Relaxed structures from a DFT study of interstitial H in amorphous In-Ga-Zn oxide (In:Ga:Zn = 1:3:2)

They can include metastable forms and reference structures, such as a clean host or a free molecule. Learned potentials proposed many of the starting structures, and made any amorphous part.

A periodic cell (Ga36HIn12O96Zn24, charge -1), relaxed in r2SCAN:
169
Lattice="12.9185 0 0 0 12.9185 0 0 0 12.9185" pbc="T T T"
O 2.477 2.278 0.056
O 10.777 11.826 0.237
Ga 10.28 4.841 0.304
O 2.185 5.169 0.35
Zn 4.944 8.717 0.586
Zn 6.459 1.286 0.714
O 6.652 3.133 0.659
O 4.733 10.944 0.716
O 7.135 12.345 0.703
Ga 11.034 1.728 0.915
Zn 7.346 6.315 0.885
O 1.24 7.833 0.89
O 0.626 10.828 1.066
O 11.292 3.541 1.183
O 11.565 8.19 1.199
In 2.678 11.351 1.192
O 9.062 5.608 1.415
O 8.696 9.846 1.355
Ga 12.167 11.936 1.431
In 9.037 12.037 1.378
O 12.553 0.811 1.492
O 5.444 5.563 1.488
Zn 1.419 1.686 1.715
O 6.734 7.79 1.889
O 9.679 1.102 1.973
Ga 5.789 11.938 1.97
Ga 5.648 3.883 2.06
Ga 12.888 7.156 2.114
Zn 10.383 9.256 2.228
O 2.507 0.202 2.304
O 4.219 8.383 2.31
In 2.444 4.765 2.387
O 5.963 0.803 2.623
O 0.902 3.356 2.635
O 3.978 3.267 2.709
H 1.056 5.982 2.687
Ga 12.123 4.055 2.803
O 11.651 5.857 2.781
Ga 5.207 6.887 2.809
Zn 7.485 9.154 2.908
O 11.497 10.828 2.898
Zn 9.688 6.259 3.133
O 2.482 10.438 3.081
O 6.041 10.651 3.215
Zn 2.626 8.133 3.332
O 8.732 11.62 3.431
O 6.743 3.662 3.528
O 0.603 8.278 3.547
Zn 0.543 10.259 3.486
O 3.447 6.169 3.556
O 9.677 8.166 3.665
Zn 9.997 1.718 3.864
Ga 6.714 1.833 3.977
Zn 4.236 10.237 4.042
Ga 2.411 12.553 4.08
O 11.053 3.387 4.169
Ga 10.351 11.54 4.234
Ga 3.695 2.533 4.403
O 6.188 6.517 4.369
O 11.088 0.213 4.626
Zn 7.249 11.247 4.635
O 8.938 5.328 4.74
O 0.771 11.854 4.688
O 2.327 1.364 4.841
O 8.296 1.57 4.784
O 4.001 12.008 4.782
Ga 7.106 4.989 4.901
O 3.887 8.632 5.029
O 7.443 9.234 4.981
Zn 0.02 7.318 5.108
O 5.305 1.907 5.213
Ga 9.213 8.777 5.324
Zn 3.267 5.642 5.44
Ga 10.518 4.649 5.474
O 3.037 3.775 5.589
O 10.039 10.439 5.672
Ga 12.576 12.908 5.676
O 11.764 5.983 5.895
In 5.801 8.069 5.859
O 6.729 12.249 6.127
Zn 4.739 0.087 6.186
O 1.568 6.59 6.152
O 12.628 8.879 6.324
O 6.29 4.332 6.413
Zn 8.024 0.804 6.534
O 12.723 1.541 6.559
In 1.826 2.372 6.716
O 4.282 6.655 6.767
In 2.791 8.148 6.823
O 9.556 7.868 6.854
O 2.322 10.21 6.984
Ga 5.472 2.777 7.063
O 10.355 3.848 7.119
O 9.753 0.304 7.198
Zn 0.323 5.477 7.226
O 7.006 6.945 7.154
O 3.889 1.611 7.32
Ga 0.551 10.178 7.317
O 12.437 11.755 7.335
O 5.489 9.627 7.383
Ga 6.402 11.205 7.643
In 10.138 11.254 7.638
In 10.854 1.95 7.716
In 11.467 7.884 7.73
O 6.855 1.732 7.823
O 0.829 3.803 7.869
In 5.585 5.748 8.075
O 4.84 12.216 8.12
Ga 8.34 7.528 8.212
O 8.081 11.043 8.352
O 4.905 3.847 8.57
In 3.82 10.371 8.612
O 1.639 1.375 8.725
Zn 10.552 5.031 8.675
O 10.646 9.526 8.698
Zn 0.217 0.03 8.816
Ga 3.405 0.596 8.836
O 12.204 6.285 8.753
O 3.032 8.417 8.946
O 0.313 9.381 9.057
O 9.124 6.159 9.194
O 12.019 1.534 9.424
O 9.313 2.194 9.425
Ga 0.418 2.9 9.432
O 2.556 11.89 9.424
Ga 7.572 1.646 9.518
O 7.773 8.421 9.72
O 5.494 6.845 9.877
O 11.544 3.994 10.012
O 10.3 11.687 10.001
Ga 1.607 8.443 10.077
Ga 11.716 10.166 10.066
Ga 8.472 11.511 10.096
Ga 4.889 3.141 10.234
O 3.9 1.577 10.349
Ga 6.025 8.581 10.323
O 5.258 10.285 10.266
O 7.326 0.032 10.377
O 12.799 11.756 10.509
O 6.697 2.88 10.656
Zn 12.731 5.539 10.682
Ga 10.404 2.773 10.774
O 1.119 3.9 10.801
Zn 8.253 6.717 10.813
O 1.229 6.912 11.011
Ga 1.66 11.421 10.954
Zn 11.225 12.691 11.385
O 4.173 4.267 11.46
O 11.806 9.075 11.541
O 1.829 9.685 11.469
Zn 5.033 6.058 11.629
O 7.952 10.736 11.644
In 5.979 11.666 11.758
O 7.035 5.633 11.949
O 10.905 1.528 12.017
O 9.289 3.799 11.983
Ga 2.441 3.855 12.029
Ga 3.427 1.002 12.093
Ga 7.437 3.846 12.059
O 11.41 5.946 12.228
O 9.141 7.771 12.228
O 6.388 8.602 12.196
O 3.926 7.445 12.344
O 2.375 12.431 12.278
Ga 10.946 7.71 12.428
O 5.103 0.511 12.506
Ga 2.235 6.904 12.601
Ga 8.074 9.202 12.64
Zn 0.366 9.292 12.848

A periodic cell (Ga36HIn12O96Zn24, charge -1), relaxed in HSE06:
169
Lattice="12.9185 0 0 0 12.9185 0 0 0 12.9185" pbc="T T T"
O 2.489 2.267 0.037
Ga 10.278 4.843 0.308
O 2.197 5.158 0.349
O 10.768 11.837 0.254
Zn 4.935 8.691 0.578
Zn 6.441 1.279 0.71
O 6.641 3.128 0.659
O 4.723 10.963 0.728
O 7.14 12.339 0.707
Ga 11.034 1.725 0.906
Zn 7.34 6.306 0.892
O 1.215 7.81 0.871
O 0.628 10.841 1.053
O 11.286 3.537 1.179
O 11.553 8.194 1.201
In 2.675 11.364 1.203
O 9.065 5.615 1.414
O 8.69 9.851 1.352
Ga 12.166 11.935 1.434
In 9.034 12.041 1.388
O 12.549 0.808 1.479
O 5.456 5.557 1.508
Zn 1.414 1.688 1.696
O 6.732 7.786 1.892
O 9.688 1.094 1.968
Ga 5.795 11.932 1.968
Ga 5.647 3.877 2.066
Ga 12.878 7.162 2.114
Zn 10.373 9.258 2.234
O 2.49 0.201 2.313
O 4.222 8.36 2.304
In 2.441 4.772 2.383
O 5.967 0.796 2.621
O 0.905 3.364 2.618
O 3.976 3.28 2.724
H 1.06 5.984 2.706
Ga 12.126 4.052 2.792
O 11.658 5.85 2.757
Ga 5.208 6.88 2.818
Zn 7.464 9.162 2.902
O 11.504 10.831 2.9
Zn 9.697 6.257 3.137
O 2.484 10.409 3.059
O 6.035 10.663 3.227
Zn 2.631 8.134 3.326
O 8.746 11.607 3.429
O 6.742 3.656 3.531
O 0.599 8.272 3.546
Zn 0.556 10.26 3.488
O 3.442 6.161 3.559
O 9.692 8.164 3.68
Zn 9.998 1.708 3.861
Ga 6.71 1.83 3.974
Zn 4.216 10.252 4.054
Ga 2.402 12.593 4.093
O 11.058 3.381 4.156
Ga 10.36 11.532 4.237
Ga 3.7 2.558 4.421
O 6.189 6.514 4.376
O 11.087 0.201 4.642
Zn 7.262 11.239 4.638
O 8.944 5.31 4.739
O 0.775 11.87 4.682
O 8.289 1.554 4.774
O 3.972 12.017 4.795
O 2.33 1.392 4.851
Ga 7.11 4.986 4.901
O 3.904 8.636 5.04
O 7.446 9.225 4.981
Zn 0.028 7.323 5.123
O 5.306 1.913 5.211
Ga 9.213 8.777 5.329
Zn 3.252 5.652 5.446
Ga 10.527 4.632 5.467
O 3.037 3.784 5.61
O 10.026 10.444 5.679
Ga 12.577 12.905 5.684
O 11.778 5.955 5.87
In 5.804 8.068 5.86
O 6.735 12.243 6.131
Zn 4.75 0.093 6.183
O 1.573 6.615 6.179
O 12.61 8.879 6.336
O 6.297 4.331 6.411
Zn 8.031 0.805 6.533
O 12.732 1.534 6.566
In 1.831 2.379 6.723
O 4.286 6.659 6.77
In 2.812 8.152 6.833
O 9.555 7.876 6.866
O 2.314 10.193 6.998
Ga 5.487 2.78 7.07
O 10.365 3.831 7.11
O 9.761 0.308 7.215
Zn 0.312 5.479 7.225
O 6.996 6.946 7.152
O 3.903 1.618 7.322
Ga 0.545 10.167 7.326
O 12.448 11.752 7.332
O 5.49 9.631 7.386
Ga 6.403 11.204 7.644
In 10.13 11.26 7.638
In 10.864 1.948 7.722
In 11.458 7.901 7.741
O 6.869 1.737 7.827
O 0.837 3.806 7.87
In 5.58 5.752 8.068
O 4.838 12.212 8.114
Ga 8.332 7.51 8.21
O 8.081 11.058 8.357
O 4.934 3.854 8.573
In 3.825 10.376 8.614
O 1.653 1.376 8.713
Zn 10.534 5.022 8.669
O 12.173 6.292 8.736
O 10.665 9.553 8.689
Zn 0.224 0.036 8.809
Ga 3.414 0.597 8.829
O 3.035 8.434 8.947
O 0.311 9.374 9.061
O 9.096 6.138 9.191
O 12.034 1.545 9.411
O 9.318 2.199 9.433
Ga 0.424 2.905 9.426
O 2.57 11.892 9.43
Ga 7.579 1.651 9.523
O 7.772 8.416 9.708
O 5.5 6.855 9.862
O 11.535 3.996 10.011
O 10.298 11.678 10.019
Ga 1.611 8.443 10.076
Ga 11.722 10.172 10.072
Ga 8.473 11.518 10.1
Ga 4.893 3.139 10.229
O 3.905 1.577 10.341
Ga 6.032 8.588 10.319
O 5.262 10.289 10.267
O 7.337 0.039 10.379
O 12.806 11.759 10.505
O 6.696 2.877 10.661
Zn 12.718 5.538 10.682
Ga 10.399 2.784 10.781
O 1.111 3.891 10.805
Zn 8.249 6.721 10.816
O 1.232 6.907 10.997
Ga 1.664 11.422 10.952
O 4.16 4.267 11.436
Zn 11.222 12.687 11.395
O 11.802 9.079 11.543
O 1.822 9.687 11.459
Zn 5.025 6.058 11.599
O 7.931 10.731 11.632
In 5.981 11.661 11.756
O 7.03 5.627 11.949
O 10.908 1.532 12.011
Ga 2.44 3.848 12.023
O 9.282 3.796 11.995
Ga 3.434 0.99 12.077
Ga 7.432 3.845 12.065
O 11.392 5.954 12.226
O 9.141 7.79 12.217
O 6.386 8.604 12.191
O 3.912 7.428 12.338
O 2.386 12.422 12.276
Ga 10.941 7.719 12.432
O 5.11 0.5 12.479
Ga 2.224 6.889 12.593
Ga 8.068 9.207 12.64
Zn 0.371 9.295 12.847

A periodic cell (Ga36HIn12O96Zn24, charge -1), relaxed in r2SCAN:
169
Lattice="12.9185 0 0 0 12.9185 0 0 0 12.9185" pbc="T T T"
O 2.488 2.284 0.052
Ga 10.33 4.808 0.231
O 10.731 11.755 0.241
O 2.152 5.216 0.414
Zn 4.812 8.809 0.479
O 6.685 3.141 0.64
Zn 6.473 1.307 0.68
Zn 7.454 6.346 0.738
O 4.732 10.894 0.653
O 7.128 12.364 0.675
Ga 11.054 1.748 0.882
O 1.312 7.927 0.89
In 2.671 11.304 1.135
O 11.375 3.562 1.156
O 0.604 10.791 1.163
O 11.477 8.138 1.261
O 12.553 0.768 1.419
O 5.525 5.57 1.403
O 9.188 5.606 1.385
O 8.577 9.832 1.4
Ga 12.116 11.906 1.443
In 9.017 12.059 1.386
Zn 1.449 1.583 1.618
Ga 5.735 11.99 1.903
O 9.714 1.131 1.968
Ga 5.656 3.884 2.022
Ga 0.02 7.385 2.091
O 2.558 0.13 2.267
O 4.703 8.357 2.333
Zn 10.279 9.25 2.292
In 2.252 4.776 2.446
O 7.294 7.348 2.37
O 5.945 0.835 2.596
O 0.968 3.172 2.592
O 3.978 3.375 2.694
O 0.091 5.686 2.739
Ga 12.254 3.986 2.776
Ga 5.385 6.746 2.819
Zn 7.081 9.183 2.763
O 2.617 10.22 2.945
O 11.445 10.845 2.908
Zn 8.978 6.487 3.122
O 5.968 10.754 3.211
Zn 2.877 8.221 3.254
Zn 0.656 10.296 3.437
O 8.738 11.73 3.425
O 3.272 6.237 3.464
O 6.672 3.626 3.558
O 0.65 8.338 3.551
Zn 9.996 1.776 3.845
O 9.941 8.077 3.775
Ga 6.724 1.785 3.991
O 11.017 3.527 4.062
Ga 2.409 12.781 4.088
Zn 4.191 10.376 4.204
Ga 10.352 11.62 4.239
Ga 3.842 2.611 4.373
O 5.95 6.316 4.512
Zn 7.3 11.215 4.594
O 0.817 11.934 4.595
O 11.129 0.281 4.655
O 2.333 1.605 4.684
O 8.823 5.354 4.739
O 8.318 1.627 4.806
O 3.906 12.119 4.85
O 7.417 9.182 4.866
Ga 7.039 4.885 5
O 3.922 8.671 5.019
Zn 0.085 7.32 5.073
O 5.319 1.804 5.246
Ga 9.201 8.806 5.265
H 0.841 4.063 5.434
Ga 10.474 4.759 5.399
Zn 3.318 5.666 5.4
O 9.981 10.489 5.639
Ga 12.607 12.876 5.706
O 3.617 3.794 5.787
O 11.694 6.094 5.871
In 5.801 8.051 5.871
O 1.602 6.569 6.127
O 6.769 12.221 6.066
Zn 4.696 0.093 6.322
O 12.679 8.859 6.344
In 1.666 2.719 6.432
Zn 7.921 0.852 6.555
O 6.376 4.275 6.567
O 12.814 1.419 6.74
O 4.271 6.69 6.789
O 9.486 7.964 6.845
In 2.771 8.155 6.82
Ga 5.207 2.862 7.011
O 10.389 3.885 7.027
O 2.328 10.214 6.974
Zn 0.322 5.36 7.112
O 9.674 0.291 7.186
O 6.988 6.933 7.184
O 3.563 1.568 7.332
O 12.414 11.721 7.321
O 5.529 9.597 7.357
Ga 0.56 10.156 7.361
In 10.742 1.968 7.649
In 11.427 7.807 7.624
Ga 6.448 11.179 7.572
In 10.123 11.23 7.627
O 6.641 1.719 7.796
O 0.887 3.794 8.05
In 5.55 5.747 8.101
O 4.953 12.174 8.104
Ga 8.317 7.568 8.215
O 8.094 10.982 8.346
O 4.746 3.879 8.586
Zn 10.575 5.022 8.635
In 3.88 10.402 8.589
O 12.24 6.254 8.676
O 10.712 9.495 8.659
Zn 0.025 0.117 8.793
Ga 3.119 0.748 8.915
O 3.08 8.455 8.944
O 0.376 9.435 9.111
O 9.2 6.224 9.155
O 9.169 2.261 9.347
O 1.417 1.325 9.375
O 11.783 1.59 9.422
Ga 7.441 1.66 9.449
O 2.61 11.905 9.389
Ga 0.342 2.899 9.56
O 7.751 8.399 9.765
O 5.465 6.818 9.926
O 11.493 4.012 10.025
O 10.27 11.653 9.995
Ga 1.678 8.497 10.09
Ga 11.728 10.137 10.054
Ga 8.446 11.516 10.074
Ga 4.833 3.186 10.248
O 7.296 0.038 10.359
O 3.971 1.557 10.366
Ga 6.015 8.531 10.402
O 5.222 10.213 10.356
O 12.75 11.754 10.51
O 6.638 2.894 10.646
Zn 12.722 5.585 10.616
Ga 10.384 2.682 10.668
Zn 8.321 6.704 10.784
O 1.006 3.961 10.937
Ga 1.633 11.499 10.88
O 1.218 6.979 11.012
Zn 11.179 12.642 11.405
O 4.119 4.29 11.503
O 1.873 9.772 11.474
O 11.804 9.099 11.583
O 7.895 10.724 11.613
Zn 5.035 6.04 11.685
In 5.952 11.711 11.7
O 7.08 5.613 11.891
O 10.834 1.487 12.003
Ga 7.472 3.821 12.017
O 9.312 3.757 11.951
Ga 3.405 1.006 12.071
Ga 2.383 3.885 12.086
O 11.434 5.966 12.19
O 9.154 7.78 12.235
O 3.897 7.466 12.336
O 6.437 8.461 12.328
O 2.33 12.448 12.271
Ga 10.96 7.708 12.444
O 5.044 0.471 12.599
Ga 2.206 6.905 12.585
Ga 8.101 9.226 12.618
Zn 0.412 9.366 12.781

A periodic cell (Ga36HIn12O96Zn24, charge -1), relaxed in HSE06:
169
Lattice="12.9185 0 0 0 12.9185 0 0 0 12.9185" pbc="T T T"
O 2.463 2.274 0.037
Ga 10.373 4.807 0.277
O 10.731 11.761 0.263
O 2.124 5.18 0.383
Zn 4.807 8.813 0.47
Zn 6.475 1.294 0.671
O 6.705 3.13 0.656
O 4.713 10.902 0.665
O 7.135 12.341 0.662
Zn 7.458 6.297 0.767
Ga 11.08 1.752 0.898
O 1.316 7.911 0.893
O 11.406 3.557 1.202
O 0.609 10.801 1.177
In 2.669 11.326 1.168
O 11.481 8.13 1.266
O 5.519 5.545 1.405
O 9.212 5.607 1.402
O 8.561 9.807 1.401
In 9.012 12.046 1.382
O 12.552 0.753 1.456
Ga 12.111 11.898 1.467
Zn 1.447 1.576 1.629
O 9.709 1.122 1.932
Ga 5.742 11.983 1.888
Ga 5.644 3.86 2.026
Ga 0.023 7.374 2.092
O 2.548 0.126 2.314
O 4.769 8.376 2.339
Zn 10.259 9.216 2.295
In 2.274 4.749 2.42
O 7.289 7.307 2.388
O 5.951 0.819 2.577
O 0.984 3.16 2.627
O 3.98 3.354 2.72
O 0.114 5.674 2.71
Ga 12.273 3.986 2.842
Ga 5.366 6.726 2.808
Zn 7.017 9.146 2.755
O 2.614 10.205 2.944
O 11.431 10.819 2.901
Zn 8.959 6.463 3.153
Zn 2.893 8.236 3.221
O 5.953 10.763 3.206
O 3.266 6.273 3.375
Zn 0.646 10.288 3.438
O 8.73 11.703 3.402
O 6.694 3.63 3.537
O 0.613 8.34 3.552
Zn 9.96 1.774 3.817
O 9.914 8.07 3.799
Ga 6.681 1.798 3.981
O 10.943 3.556 4.049
Ga 2.388 12.767 4.135
Zn 4.191 10.374 4.198
Ga 10.336 11.59 4.218
Ga 3.776 2.627 4.445
O 5.904 6.298 4.511
O 11.097 0.252 4.609
Zn 7.291 11.2 4.571
O 0.789 11.92 4.607
O 2.288 1.563 4.768
O 8.281 1.584 4.77
O 8.781 5.353 4.785
O 7.379 9.163 4.863
O 3.885 12.099 4.885
H 0.32 4.183 5.047
Ga 6.995 4.867 4.998
O 3.921 8.666 5.026
Zn 0.022 7.384 5.097
O 5.298 1.862 5.232
Zn 3.274 5.773 5.338
Ga 9.158 8.809 5.267
Ga 10.45 4.773 5.426
O 3.14 3.907 5.562
O 9.946 10.491 5.635
Ga 12.561 12.878 5.687
O 11.62 6.163 5.915
In 5.789 8.017 5.873
In 1.21 2.969 5.988
O 1.558 6.665 6.147
O 6.788 12.176 6.076
Zn 4.747 0.044 6.33
O 12.62 8.916 6.371
Zn 8.003 0.771 6.511
O 6.229 4.245 6.515
O 12.668 1.512 6.585
O 4.228 6.687 6.794
In 2.789 8.198 6.834
O 9.407 8.026 6.882
O 10.358 3.895 7.044
O 2.326 10.229 7.009
O 9.739 0.281 7.205
Ga 5.415 2.711 7.176
Zn 0.321 5.576 7.24
O 6.941 6.851 7.175
O 12.445 11.772 7.324
O 3.931 1.527 7.402
O 5.555 9.532 7.377
Ga 0.555 10.18 7.376
In 11.348 7.849 7.61
Ga 6.495 11.101 7.572
In 10.143 11.225 7.614
In 10.755 1.989 7.656
O 6.869 1.694 7.836
O 0.794 3.851 7.843
In 5.474 5.729 8.109
O 5.038 12.085 8.133
Ga 8.246 7.511 8.211
O 8.14 10.975 8.357
Zn 10.57 5.036 8.647
In 3.905 10.406 8.624
O 4.9 3.832 8.671
O 12.186 6.361 8.726
O 10.752 9.545 8.664
Zn 0.055 0.116 8.835
Ga 3.193 0.796 8.892
O 3.082 8.475 8.952
O 1.477 1.376 9.135
O 9.161 6.2 9.145
O 0.407 9.491 9.134
O 11.875 1.657 9.381
O 9.271 2.247 9.408
Ga 0.437 2.941 9.399
O 2.683 11.955 9.429
Ga 7.566 1.623 9.524
O 7.714 8.366 9.752
O 5.438 6.797 9.938
O 11.542 4.061 10.017
Ga 1.683 8.512 10.099
Ga 11.757 10.164 10.075
Ga 8.487 11.471 10.092
O 10.305 11.64 10.051
Ga 4.91 3.155 10.332
O 7.363 0.004 10.396
O 3.938 1.593 10.408
Ga 5.999 8.501 10.423
O 5.212 10.183 10.406
O 12.798 11.79 10.518
Zn 12.74 5.586 10.643
Ga 10.499 2.71 10.692
O 6.71 2.822 10.716
O 1.126 3.978 10.779
Zn 8.331 6.7 10.792
Ga 1.679 11.501 10.885
O 1.233 6.99 11.013
Zn 11.205 12.64 11.447
O 1.891 9.778 11.48
O 4.162 4.262 11.555
O 11.832 9.108 11.592
O 7.888 10.673 11.603
Zn 5.055 6.022 11.713
In 5.977 11.695 11.693
O 7.115 5.58 11.902
O 10.96 1.512 12.008
O 9.377 3.742 11.991
Ga 2.399 3.864 12.046
Ga 3.412 0.993 12.094
Ga 7.54 3.8 12.055
O 11.462 5.969 12.224
O 9.187 7.788 12.209
O 6.443 8.422 12.34
O 2.331 12.446 12.3
O 3.898 7.437 12.373
Ga 10.984 7.714 12.446
O 5.063 0.453 12.571
Ga 2.205 6.884 12.592
Ga 8.1 9.195 12.628
Zn 0.441 9.37 12.796

A periodic cell (Ga36HIn12O96Zn24, charge -1), relaxed in r2SCAN:
169
Lattice="12.9185 0 0 0 12.9185 0 0 0 12.9185" pbc="T T T"
O 2.407 2.256 0.059
Ga 10.376 4.823 0.212
O 10.717 11.745 0.232
Zn 4.804 8.854 0.447
O 2.114 5.181 0.496
O 6.762 3.135 0.622
O 4.716 10.914 0.645
Zn 6.503 1.306 0.672
O 7.119 12.349 0.662
Zn 7.499 6.32 0.753
Ga 11.056 1.744 0.884
O 1.324 7.94 0.916
O 11.414 3.561 1.121
O 0.599 10.795 1.183
In 2.661 11.333 1.15
O 5.538 5.563 1.326
O 11.471 8.122 1.263
O 12.532 0.751 1.445
O 9.247 5.601 1.386
O 8.537 9.809 1.418
Ga 12.092 11.891 1.445
In 9.002 12.036 1.379
Zn 1.416 1.585 1.655
O 9.679 1.138 1.925
Ga 5.645 3.864 1.946
Ga 5.724 12.01 1.9
Ga 0.02 7.384 2.101
O 2.526 0.133 2.314
O 4.889 8.455 2.325
Zn 10.239 9.204 2.288
O 7.316 7.279 2.401
O 3.997 3.252 2.541
O 5.948 0.847 2.578
In 2.297 4.717 2.59
O 0.906 3.135 2.716
Zn 6.928 9.128 2.736
Ga 12.205 4.026 2.761
O 0.1 5.691 2.765
Ga 5.338 6.731 2.754
O 2.619 10.229 2.949
O 11.4 10.823 2.886
Zn 8.977 6.451 3.145
O 3.345 6.402 3.23
Zn 2.908 8.3 3.152
O 5.931 10.8 3.228
Zn 0.623 10.307 3.431
O 8.711 11.759 3.417
O 6.659 3.664 3.505
O 0.595 8.376 3.547
Zn 9.926 1.77 3.808
O 9.955 8.043 3.792
Ga 6.647 1.837 3.983
O 10.924 3.556 4.023
Ga 2.357 12.771 4.137
Zn 4.19 10.396 4.236
Ga 10.327 11.606 4.216
Ga 3.728 2.61 4.313
O 5.828 6.293 4.497
O 11.083 0.279 4.613
Zn 7.29 11.199 4.572
O 0.759 11.917 4.613
O 2.255 1.576 4.759
O 8.252 1.649 4.787
O 2.837 4.133 4.834
O 8.746 5.358 4.788
O 7.383 9.161 4.846
O 3.866 12.125 4.892
Ga 6.953 4.878 4.978
O 3.92 8.669 5.015
Zn 0.008 7.392 5.064
O 5.226 1.929 5.219
Zn 3.43 5.883 5.228
Ga 9.17 8.797 5.242
Ga 10.419 4.765 5.408
In 0.832 3.095 5.478
O 9.946 10.483 5.62
Ga 12.539 12.876 5.711
O 11.622 6.139 5.872
In 5.797 8.035 5.868
O 1.573 6.637 6.055
O 6.748 12.198 6.058
Zn 4.699 0.072 6.341
O 12.63 8.891 6.375
Zn 7.98 0.765 6.489
O 6.144 4.272 6.5
O 12.644 1.499 6.648
O 4.22 6.683 6.797
In 2.743 8.188 6.813
O 9.431 8.013 6.856
O 10.367 3.891 7.04
Zn 0.321 5.456 7.043
O 2.324 10.24 6.992
O 9.684 0.24 7.202
Ga 5.392 2.715 7.185
O 6.955 6.85 7.179
O 12.417 11.744 7.338
O 3.885 1.563 7.411
O 5.546 9.546 7.371
Ga 0.554 10.167 7.378
In 10.713 1.95 7.638
In 11.374 7.795 7.627
Ga 6.476 11.126 7.564
In 10.133 11.181 7.62
O 6.844 1.706 7.813
O 1.057 3.876 8.032
In 5.473 5.754 8.141
O 5.019 12.115 8.135
H 2.016 3.922 8.165
Ga 8.276 7.53 8.197
O 8.114 10.944 8.353
Zn 10.611 5.022 8.627
O 12.291 6.252 8.64
In 3.894 10.401 8.613
O 4.781 3.857 8.661
O 10.73 9.48 8.689
Zn 0.05 0.112 8.803
Ga 3.167 0.802 8.906
O 3.085 8.453 8.94
O 9.264 6.255 9.14
O 0.409 9.458 9.136
O 1.449 1.359 9.276
O 11.83 1.61 9.402
O 9.242 2.266 9.371
O 2.654 11.951 9.397
Ga 7.538 1.626 9.505
Ga 0.378 2.887 9.56
O 7.711 8.35 9.748
O 11.596 4.015 9.992
O 5.408 6.784 9.982
O 10.29 11.635 10.013
Ga 1.705 8.499 10.115
Ga 11.757 10.146 10.066
Ga 8.467 11.471 10.084
Ga 4.874 3.185 10.34
O 7.344 0.014 10.388
O 3.947 1.594 10.412
Ga 5.992 8.494 10.425
O 5.201 10.179 10.399
O 12.78 11.776 10.508
Zn 12.784 5.602 10.605
Ga 10.476 2.688 10.666
O 6.693 2.87 10.658
Zn 8.367 6.707 10.777
O 1.134 3.988 10.858
Ga 1.666 11.507 10.873
O 1.253 6.982 11.047
Zn 11.191 12.63 11.418
O 1.907 9.786 11.483
O 4.165 4.267 11.614
O 11.844 9.11 11.594
O 7.883 10.684 11.608
In 5.952 11.706 11.704
Zn 5.08 6.028 11.803
O 9.386 3.769 11.915
O 7.147 5.605 11.884
O 10.911 1.492 11.996
Ga 7.546 3.816 12.008
Ga 3.397 1.013 12.107
Ga 2.398 3.886 12.148
O 11.469 5.977 12.155
O 9.184 7.79 12.218
O 6.442 8.417 12.336
O 2.325 12.453 12.284
O 3.895 7.447 12.406
Ga 10.989 7.718 12.437
O 5.051 0.486 12.6
Ga 8.094 9.201 12.635
Ga 2.211 6.865 12.651
Zn 0.449 9.372 12.791
